Relaxed structures: R-3m CuRhO2(01-12) on Fm-3m MgO(100)

1 cell of CuRhO2(01-12) on 2 of MgO(100), with [2-1-10] along [011]; the film is strained by −0.7% and −3.7% in the plane and +2.1% along its normal. The learned potential PET-MAD placed the film on the substrate, for up to three pairs of terminations. DFT then relaxed up to 6 Å on each side of the interface, with the rest of the substrate held and the rest of the film rigid, and the same atoms of each slab alone.

The strained slab of R-3m CuRhO2(01-12) alone (9 Cu, 18 O and 9 Rh atoms), relaxed in r2SCAN+rVV10:
36
Lattice="2.9591 0 0 0 5.9181 0 0 0 35.84" pbc="T T F"
O 2.954 3.133 7.043
Rh 1.474 4.324 7.557
Cu 2.954 1.484 7.753
O 2.954 5.638 8.161
O 1.475 3.911 9.514
Cu 1.475 2.152 10.016
Rh 2.955 5.147 10.128
O 1.475 0.471 10.736
O 2.956 4.672 12.129
Rh 1.476 0.004 12.731
Cu 2.954 2.962 12.727
O 2.954 1.253 13.333
O 1.476 5.458 14.723
Rh 2.956 0.79 15.325
Cu 1.474 3.747 15.322
O 1.475 2.039 15.927
O 2.956 0.325 17.317
Rh 1.476 1.576 17.919
Cu 2.954 4.533 17.916
O 2.954 2.825 18.521
O 1.476 1.111 19.912
Rh 2.956 2.362 20.514
Cu 1.474 5.319 20.51
O 1.475 3.611 21.116
O 2.956 1.897 22.506
Cu 2.954 0.186 23.105
Rh 1.476 3.147 23.108
O 2.954 4.396 23.71
O 1.476 2.684 25.107
Rh 2.955 3.927 25.71
Cu 1.476 0.997 25.808
O 1.475 5.16 26.331
O 2.95 3.439 27.687
Cu 2.948 1.668 28.093
Rh 1.47 4.756 28.292
O 2.949 0.028 28.834
